Relaxed crystal structures

La5IrAu2 (Pbam), relaxed in r2SCAN+rVV10:
{"group": "Pbam", "cell": {"a": 9.1, "b": 12.302, "c": 4.211}, "sites": [["La", "2a", 0, 0, 0], ["La", "4g", 0.1433, 0.2944, 0], ["La", "4h", 0.1812, 0.5782, 0.5], ["Ir", "2c", 0, 0.5, 0], ["Au", "4h", 0.076, 0.8244, 0.5]]}

La5RuPb2 (Pbam), relaxed in r2SCAN+rVV10:
{"group": "Pbam", "cell": {"a": 8.361, "b": 12.643, "c": 4.822}, "sites": [["La", "2a", 0, 0, 0], ["La", "4g", 0.1238, 0.3042, 0], ["La", "4h", 0.1909, 0.5657, 0.5], ["Ru", "2c", 0, 0.5, 0], ["Pb", "4h", 0.0866, 0.8284, 0.5]]}

La5Sn2Ge (Pbam), relaxed in r2SCAN+rVV10:
{"group": "Pbam", "cell": {"a": 8.461, "b": 13.039, "c": 4.785}, "sites": [["La", "2a", 0, 0, 0], ["La", "4g", 0.1462, 0.2912, 0], ["La", "4h", 0.1994, 0.5685, 0.5], ["Sn", "4h", 0.0778, 0.8286, 0.5], ["Ge", "2c", 0, 0.5, 0]]}

La5RuSn2 (Pbam), relaxed in r2SCAN+rVV10:
{"group": "Pbam", "cell": {"a": 8.289, "b": 12.585, "c": 4.807}, "sites": [["La", "2a", 0, 0, 0], ["La", "4g", 0.1256, 0.3031, 0], ["La", "4h", 0.1924, 0.5663, 0.5], ["Ru", "2c", 0, 0.5, 0], ["Sn", "4h", 0.085, 0.8293, 0.5]]}

La5Pb2As (Pbam), relaxed in r2SCAN+rVV10:
{"group": "Pbam", "cell": {"a": 8.857, "b": 12.969, "c": 4.654}, "sites": [["La", "2a", 0, 0, 0], ["La", "4g", 0.1433, 0.2927, 0], ["La", "4h", 0.1976, 0.5663, 0.5], ["Pb", "4h", 0.0817, 0.8243, 0.5], ["As", "2c", 0, 0.5, 0]]}

La5Au2As (Pbam), relaxed in r2SCAN+rVV10:
{"group": "Pbam", "cell": {"a": 9.167, "b": 12.786, "c": 4.151}, "sites": [["La", "2a", 0, 0, 0], ["La", "4g", 0.1462, 0.2933, 0], ["La", "4h", 0.1943, 0.5831, 0.5], ["As", "2c", 0, 0.5, 0], ["Au", "4h", 0.0766, 0.8265, 0.5]]}

La5IrPb2 (Pbam), relaxed in r2SCAN+rVV10:
{"group": "Pbam", "cell": {"a": 8.421, "b": 12.719, "c": 4.817}, "sites": [["La", "2a", 0, 0, 0], ["La", "4g", 0.1274, 0.3024, 0], ["La", "4h", 0.1912, 0.5655, 0.5], ["Ir", "2c", 0, 0.5, 0], ["Pb", "4h", 0.0852, 0.8282, 0.5]]}

La5Pb2As (Pbam), no spin, relaxed in r2SCAN+rVV10:
{"group": "Pbam", "cell": {"a": 8.787, "b": 12.946, "c": 4.677}, "sites": [["La", "2a", 0, 0, 0], ["La", "4g", 0.1439, 0.2926, 0], ["La", "4h", 0.1985, 0.5649, 0.5], ["Pb", "4h", 0.0805, 0.824, 0.5], ["As", "2c", 0, 0.5, 0]]}

La5Pb2Sb (Pbam), relaxed in r2SCAN+rVV10:
{"group": "Pbam", "cell": {"a": 8.742, "b": 13.216, "c": 4.813}, "sites": [["La", "2a", 0, 0, 0], ["La", "4g", 0.1492, 0.2848, 0], ["La", "4h", 0.2126, 0.5723, 0.5], ["Sb", "2c", 0, 0.5, 0], ["Pb", "4h", 0.0816, 0.826, 0.5]]}

La5Pb2Sb (Pbam), no spin, relaxed in r2SCAN+rVV10:
{"group": "Pbam", "cell": {"a": 8.725, "b": 13.18, "c": 4.805}, "sites": [["La", "2a", 0, 0, 0], ["La", "4g", 0.1507, 0.2845, 0], ["La", "4h", 0.2137, 0.5707, 0.5], ["Sb", "2c", 0, 0.5, 0], ["Pb", "4h", 0.0803, 0.8255, 0.5]]}
